Relaxed surfaces of RbNa2As (Pmmn)

Miller indices refer to the conventional cell with roughly a = 5.1 Å, b = 6.8 Å, c = 7.5 Å. A slab's termination, or an adsorbate's site, needn't be the most stable one. Unless it was free, the lattice is the bulk crystal's, which may come from another functional.

A (011) slab (4 As, 8 Na and 4 Rb atoms), relaxed in RPBE with the first 6 atoms held:
16
Lattice="5.2105 0 0 0 10.3903 0 0 0 24.845" pbc="T T F"
Na 1.303 9.142 10.242
Rb 1.303 5.486 11.469
Na 3.908 2.312 11.725
Na 1.303 1.362 13.12
Rb 3.908 8.578 13.376
Na 3.908 4.922 14.603
Na 1.303 7.284 7.946
Rb 3.908 3.864 8.342
Na 3.908 0.183 9.149
As 3.908 7.461 9.485
As 1.303 1.807 10.085
As 3.908 1.867 14.76
As 1.303 6.603 15.36
Na 1.303 3.492 15.696
Rb 1.303 10.2 16.503
Na 3.908 6.78 16.899

A (011) slab with C added as an adsorbate (4 As, 1 C, 8 Na and 4 Rb atoms), relaxed in RPBE with the first 10 atoms held:
17
Lattice="5.2105 0 0 0 10.3903 0 0 0 24.845" pbc="T T F"
Na 1.303 7.284 6.696
Rb 3.908 3.864 7.092
Na 3.908 0.183 7.899
As 3.908 7.461 8.235
As 1.303 1.807 8.835
Na 1.303 9.142 8.992
Rb 1.303 5.486 10.219
Na 3.908 2.312 10.475
Na 1.303 1.362 11.87
Rb 3.908 8.578 12.126
C 3.908 1.666 12.883
Na 3.908 4.407 13.202
As 1.303 6.181 13.992
As 3.908 1.53 14.7
Na 1.303 3.441 15.18
Na 3.908 6.386 15.509
Rb 1.303 9.464 15.85

A (011) slab with C added as an adsorbate (4 As, 1 C, 8 Na and 4 Rb atoms), relaxed in RPBE with the first 10 atoms held:
17
Lattice="5.2105 0 0 0 10.3903 0 0 0 24.845" pbc="T T F"
Na 1.303 7.284 6.696
Rb 3.908 3.864 7.092
Na 3.908 0.183 7.899
As 3.908 7.461 8.235
As 1.303 1.807 8.835
Na 1.303 9.142 8.992
Rb 1.303 5.486 10.219
Na 3.908 2.312 10.475
Na 1.303 1.362 11.87
Rb 3.908 8.578 12.126
Na 4.268 4.455 13.359
As 4.081 1.561 13.565
As 0.953 6.81 13.898
C 2.285 5.64 14.192
Na 1.753 3.15 14.572
Rb 1.247 10.136 15.587
Na 3.788 6.607 15.948
